Relaxed structures from a DFT study of PH2 adsorbed on Pt(111)

They can include metastable forms and reference structures, such as a clean host or a free molecule. Learned potentials proposed many of the starting structures, and made any amorphous part.

A slab (H2PPt76), relaxed in rev-vdW-DF2 with the first 38 atoms held:
79
Lattice="12.1874 0 0 -6.0937 10.5546 0 0 0 22.5" pbc="T T F"
Pt 0 0 6
Pt 4.811 0.555 6
Pt 9.622 1.111 6
Pt 2.245 1.667 6
Pt 7.056 2.222 6
Pt -0.321 2.777 6
Pt 4.49 3.333 6
Pt 9.301 3.889 6
Pt 1.924 4.444 6
Pt 6.735 5 6
Pt -0.641 5.555 6
Pt 4.169 6.111 6
Pt -3.207 6.666 6
Pt 1.604 7.222 6
Pt 6.414 7.777 6
Pt -0.962 8.333 6
Pt 3.849 8.888 6
Pt -3.528 9.444 6
Pt 1.283 9.999 6
Pt 3.207 0.37 8.283
Pt 8.018 0.926 8.283
Pt 0.641 1.481 8.283
Pt 5.452 2.037 8.283
Pt 10.263 2.592 8.283
Pt 2.886 3.148 8.283
Pt 7.697 3.703 8.283
Pt 0.321 4.259 8.283
Pt 5.132 4.814 8.283
Pt -2.245 5.37 8.283
Pt 2.566 5.925 8.283
Pt 7.377 6.481 8.283
Pt 0 7.036 8.283
Pt 4.811 7.592 8.283
Pt -2.566 8.147 8.283
Pt 2.245 8.703 8.283
Pt -5.132 9.258 8.283
Pt -0.321 9.814 8.283
Pt 4.49 10.369 8.283
Pt 1.611 0.186 10.539
Pt 6.414 0.744 10.536
Pt 11.232 1.3 10.528
Pt 3.851 1.854 10.541
Pt 8.664 2.413 10.537
Pt 6.086 3.523 10.537
Pt 8.342 5.186 10.543
Pt 5.772 6.293 10.535
Pt 3.21 7.404 10.534
Pt -4.154 7.956 10.536
Pt 0.639 8.516 10.535
Pt 5.459 9.073 10.535
Pt -1.92 9.62 10.536
Pt 2.888 10.186 10.539
Pt 1.292 2.973 10.562
Pt -1.275 4.083 10.562
Pt 3.499 4.626 10.593
Pt 0.961 5.731 10.578
Pt -1.582 6.822 10.593
Pt 0.011 0.007 12.83
Pt 4.82 0.576 12.835
Pt 9.626 1.126 12.83
Pt 2.266 1.651 12.833
Pt 7.065 2.231 12.831
Pt -0.329 2.741 12.812
Pt 4.537 3.336 12.848
Pt 9.285 3.893 12.834
Pt 6.749 5.016 12.838
Pt 4.215 6.142 12.837
Pt 1.633 7.287 12.807
Pt 6.427 7.801 12.83
Pt -0.965 8.386 12.84
Pt 3.868 8.909 12.829
Pt -3.521 9.455 12.839
Pt 1.292 10.028 12.832
Pt -3.231 6.699 12.851
Pt 2.029 4.441 12.974
Pt -0.708 5.628 12.974
P 0.613 4.923 14.644
H 0.167 3.903 15.527
H 1.042 5.907 15.578
